Relaxed point defects in Sr15Ti16N32 (P4mm)

Each is one defect in a periodic cell, named by the atoms that it adds and removes. Nearby atoms may have rearranged, and its site needn't be the most stable one. Unless it was free, the lattice is the bulk crystal's, which may come from another functional.

One interstitial H atom (HN32Sr15Ti16), relaxed in r2SCAN with the lattice free:
64
Lattice="0 0 7.6904 10.9722 0 0 0 10.9722 0" pbc="T T T"
H 10.965 0.006 0.401
Sr 2.74 0.006 1.218
Sr 8.219 0.006 1.218
Sr 5.479 2.745 1.226
Sr 10.965 2.752 1.218
Sr 2.733 5.492 1.226
Sr 8.226 5.492 1.226
Sr 5.479 8.238 1.226
Sr 10.965 8.231 1.218
N 2.725 2.737 1.35
N 8.234 2.737 1.35
N 5.479 5.492 1.337
N 2.725 8.247 1.35
N 8.234 8.247 1.35
N 5.479 0.006 1.362
N 10.965 0.006 1.425
N 10.965 5.492 1.362
Ti 5.479 0.006 3.182
Ti 2.732 2.744 3.175
Ti 8.227 2.744 3.175
Ti 5.479 5.492 3.16
Ti 10.965 5.492 3.182
Ti 2.732 8.239 3.175
Ti 8.227 8.239 3.175
Ti 10.965 0.006 3.3
N 4.106 1.379 3.837
N 6.853 1.379 3.837
N 1.367 4.118 3.837
N 4.109 4.121 3.818
N 6.85 4.121 3.818
N 9.592 4.118 3.837
N 1.367 6.865 3.837
N 4.109 6.862 3.818
N 6.85 6.862 3.818
N 9.592 6.865 3.837
N 4.106 9.604 3.837
N 6.853 9.604 3.837
N 1.368 1.381 3.863
N 9.59 1.381 3.863
N 1.368 9.603 3.863
N 9.59 9.603 3.863
Ti 2.732 0.006 4.548
Ti 8.227 0.006 4.548
Ti 10.965 2.744 4.548
Ti 5.479 2.75 4.5
Ti 2.738 5.492 4.5
Ti 8.221 5.492 4.5
Ti 5.479 8.233 4.5
Ti 10.965 8.239 4.548
N 2.893 0.006 6.343
N 8.066 0.006 6.343
N 5.479 2.765 6.32
N 10.965 2.905 6.343
N 2.753 5.492 6.32
N 8.206 5.492 6.32
N 10.965 8.078 6.343
N 5.479 8.218 6.32
Sr 5.479 0.006 6.441
Sr 2.691 2.703 6.443
Sr 8.268 2.703 6.443
Sr 5.479 5.492 6.434
Sr 10.965 5.492 6.441
Sr 2.691 8.28 6.443
Sr 8.268 8.28 6.443
